Relaxed structures: I4/mmm Sr4P2O(001) on P63mc ZnO(10-10)

3 cells of Sr4P2O(001) on 4 of ZnO(10-10), with [1-10] along [1-210]; the film is strained by +2.3% and −4.7% in the plane and +0.8% along its normal. The learned potential PET-MAD placed the film on the substrate, for up to three pairs of terminations. DFT then relaxed up to 6 Å on each side of the interface, with the rest of the substrate held and the rest of the film rigid, and the same atoms of each slab alone.

The interface (73 O, 18 P, 36 Sr and 64 Zn atoms), relaxed in r2SCAN+rVV10:
191
Lattice="-6.4641 0 0 -3.232 -10.4037 0 0 0 57.6" pbc="T T F"
O -8.083 -7.187 6.7
O -4.851 -7.187 6.7
O -4.851 -1.985 6.7
O -1.619 -1.985 6.7
Zn -8.087 -5.376 7.024
Zn -4.855 -5.376 7.024
Zn -4.855 -0.174 7.024
Zn -1.623 -0.174 7.024
Zn -6.467 -7.796 7.502
Zn -3.235 -7.796 7.502
Zn -6.467 -2.594 7.502
Zn -3.235 -2.594 7.502
O -6.471 -9.76 7.629
O -3.239 -9.76 7.629
O -6.471 -4.558 7.629
O -3.239 -4.558 7.629
O -6.465 -7.169 9.459
O -3.233 -7.169 9.459
Zn -6.465 -5.21 9.531
Zn -3.233 -5.21 9.531
O -6.465 -1.967 9.459
O -3.233 -1.967 9.459
Zn -6.465 -0.008 9.531
Zn -3.233 -0.008 9.531
O -8.081 -9.759 10.408
O -4.849 -9.759 10.408
Zn -8.081 -7.779 10.376
Zn -4.849 -7.779 10.376
O -4.849 -4.558 10.408
O -1.617 -4.558 10.408
Zn -4.849 -2.577 10.376
Zn -1.617 -2.577 10.376
Zn -8.08 -10.402 12.262
Zn -4.848 -10.402 12.262
O -8.08 -7.175 12.262
O -4.848 -7.175 12.262
Zn -4.848 -5.2 12.262
Zn -1.616 -5.2 12.262
O -4.848 -1.974 12.262
O -1.616 -1.974 12.262
O -6.464 -9.776 13.195
O -3.232 -9.776 13.195
Zn -6.464 -7.801 13.195
Zn -3.232 -7.801 13.195
O -6.464 -4.574 13.195
O -3.232 -4.574 13.195
Zn -6.464 -2.599 13.195
Zn -3.232 -2.599 13.195
Zn -6.464 -10.402 15.061
Zn -3.232 -10.402 15.061
O -6.464 -7.175 15.061
O -3.232 -7.175 15.061
Zn -6.464 -5.2 15.061
Zn -3.232 -5.2 15.061
O -6.464 -1.974 15.061
O -3.232 -1.974 15.061
O -8.08 -9.776 15.994
O -4.848 -9.776 15.994
Zn -8.08 -7.801 15.994
Zn -4.848 -7.801 15.994
O -4.848 -4.574 15.994
O -1.616 -4.574 15.994
Zn -4.848 -2.599 15.994
Zn -1.616 -2.599 15.994
Zn -8.08 -10.402 17.86
Zn -4.848 -10.402 17.86
O -8.08 -7.175 17.86
O -4.848 -7.175 17.86
Zn -4.848 -5.2 17.86
Zn -1.616 -5.2 17.86
O -4.848 -1.974 17.86
O -1.616 -1.974 17.86
O -6.464 -9.776 18.793
O -3.232 -9.776 18.793
Zn -6.464 -7.801 18.793
Zn -3.232 -7.801 18.793
O -6.464 -4.574 18.793
O -3.232 -4.574 18.793
Zn -6.464 -2.599 18.793
Zn -3.232 -2.599 18.793
Zn -6.464 -10.402 20.659
Zn -3.232 -10.402 20.659
O -6.464 -7.175 20.659
O -3.232 -7.175 20.659
Zn -6.464 -5.2 20.659
Zn -3.232 -5.2 20.659
O -6.464 -1.974 20.659
O -3.232 -1.974 20.659
O -8.08 -9.776 21.592
O -4.848 -9.776 21.592
Zn -8.08 -7.801 21.592
Zn -4.848 -7.801 21.592
O -4.848 -4.574 21.592
O -1.616 -4.574 21.592
Zn -4.848 -2.599 21.592
Zn -1.616 -2.599 21.592
Zn -8.033 -10.382 23.442
Zn -8.091 -5.257 23.437
Zn -4.847 -5.236 23.418
O -4.765 -1.953 23.434
Zn -4.864 -10.4 23.457
O -8.06 -7.238 23.545
O -4.879 -7.207 23.479
O -1.634 -1.971 23.465
O -6.464 -4.512 24.208
O -3.247 -4.661 24.35
Zn -6.418 -2.492 24.276
O -3.211 -9.858 24.387
O -6.454 -9.745 24.39
Zn -3.288 -7.882 24.366
Zn -3.214 -2.688 24.442
Zn -6.404 -7.775 24.556
Zn -6.453 -4.386 26.102
Zn -3.259 -0.248 26.142
Zn -3.308 -5.274 26.2
Zn -6.399 -0.29 26.209
O -3.404 -7.319 26.305
O -6.257 -2.291 26.287
O -3.266 -2.193 26.291
Zn -8.196 -8.093 26.619
O -6.391 -7.454 26.602
O -1.639 -4.752 27.048
O -4.841 -10.305 27.056
O -8.065 -9.924 27.078
O -4.913 -4.766 27.239
Zn -4.651 -8.431 27.537
Zn -4.683 -2.694 27.548
Zn -6.906 -6.048 27.948
Sr -1.571 -2.328 28.01
Sr -7.331 -9.395 29.313
Sr -3.958 -5.647 29.303
P -4.14 -8.791 29.839
P -4.188 -2.259 29.819
P -7.317 -5.859 30.118
Sr -5.851 -0.521 31.933
O -7.381 -9.254 32.027
Sr -5.757 -3.942 32.006
Sr -5.727 -7.464 32.121
Sr -2.506 -7.452 32.123
O -4.115 -5.671 32.15
Sr -2.482 -3.96 32.074
Sr -2.548 -0.587 32.062
O -0.905 -2.241 32.421
P -4.136 -9.187 34.206
P -7.368 -5.719 34.206
P -4.136 -2.251 34.206
Sr -7.369 -9.187 34.843
Sr -4.137 -5.719 34.843
Sr -0.905 -2.251 34.843
Sr -4.138 -9.187 37.251
Sr -7.37 -5.719 37.251
Sr -4.138 -2.252 37.251
P -7.371 -9.187 37.89
P -4.138 -5.719 37.89
P -0.906 -2.251 37.89
O -4.137 -9.186 40.067
Sr -5.753 -7.453 40.068
Sr -2.521 -7.453 40.067
O -7.369 -5.718 40.067
Sr -5.753 -3.985 40.067
Sr -2.521 -3.985 40.068
O -4.137 -2.25 40.067
Sr -5.753 -0.517 40.068
Sr -2.521 -0.517 40.067
P -7.368 -9.187 42.246
P -4.136 -5.719 42.246
P -0.904 -2.251 42.246
Sr -4.137 -9.187 42.883
Sr -7.369 -5.719 42.883
Sr -4.137 -2.251 42.883
Sr -7.37 -9.187 45.291
Sr -4.138 -5.719 45.291
Sr -0.906 -2.252 45.291
P -4.138 -9.187 45.93
P -7.371 -5.719 45.93
P -4.138 -2.251 45.93
Sr -5.754 -7.454 48.157
Sr -2.523 -7.452 48.157
Sr -5.755 -3.985 48.157
Sr -2.522 -3.986 48.157
Sr -5.754 -0.518 48.157
Sr -2.523 -0.517 48.157
O -7.371 -9.188 48.286
O -4.139 -5.72 48.286
O -0.907 -2.252 48.286
P -4.139 -9.201 50.316
P -7.371 -5.733 50.316
P -4.139 -2.265 50.316
Sr -7.374 -9.169 50.893
Sr -4.142 -5.702 50.893
Sr -0.91 -2.234 50.893

The strained slab of I4/mmm Sr4P2O(001) alone (9 O, 18 P and 36 Sr atoms), relaxed in r2SCAN+rVV10:
63
Lattice="-6.4641 0 0 -3.232 -10.4037 0 0 0 35.84" pbc="T T F"
Sr -7.342 -9.199 7.131
Sr -4.109 -5.71 7.131
Sr -0.879 -2.251 7.134
P -4.111 -9.2 7.692
P -7.34 -5.721 7.691
P -4.11 -2.257 7.692
O -7.341 -9.192 9.691
O -4.11 -5.723 9.689
O -0.877 -2.255 9.699
Sr -5.725 -7.458 9.835
Sr -2.494 -7.458 9.834
Sr -5.723 -3.987 9.84
Sr -2.49 -3.993 9.842
Sr -5.728 -0.52 9.842
Sr -2.496 -0.524 9.842
P -4.11 -9.191 12.061
P -7.342 -5.723 12.061
P -4.11 -2.255 12.061
Sr -7.343 -9.191 12.699
Sr -4.111 -5.723 12.699
Sr -0.879 -2.255 12.699
Sr -4.112 -9.191 15.107
Sr -7.344 -5.723 15.107
Sr -4.112 -2.255 15.107
P -7.344 -9.191 15.745
P -4.112 -5.723 15.745
P -0.88 -2.255 15.745
O -4.111 -9.19 17.923
Sr -5.727 -7.457 17.923
Sr -2.495 -7.457 17.922
O -7.343 -5.722 17.923
Sr -5.727 -3.989 17.922
Sr -2.495 -3.989 17.923
O -4.111 -2.254 17.923
Sr -5.727 -0.521 17.923
Sr -2.495 -0.521 17.922
P -7.342 -9.191 20.101
P -4.11 -5.723 20.101
P -0.878 -2.255 20.101
Sr -4.111 -9.191 20.738
Sr -7.343 -5.723 20.738
Sr -4.111 -2.255 20.738
Sr -7.344 -9.191 23.147
Sr -4.112 -5.723 23.147
Sr -0.88 -2.255 23.147
P -4.112 -9.191 23.785
P -7.344 -5.723 23.785
P -4.112 -2.255 23.785
Sr -5.728 -7.458 26.012
Sr -2.497 -7.456 26.012
Sr -5.729 -3.988 26.012
Sr -2.495 -3.99 26.012
Sr -5.728 -0.522 26.012
Sr -2.497 -0.52 26.012
O -7.345 -9.192 26.141
O -4.113 -5.724 26.141
O -0.881 -2.256 26.141
P -4.113 -9.205 28.172
P -7.345 -5.737 28.172
P -4.113 -2.269 28.172
Sr -7.348 -9.173 28.749
Sr -4.115 -5.705 28.749
Sr -0.883 -2.237 28.749
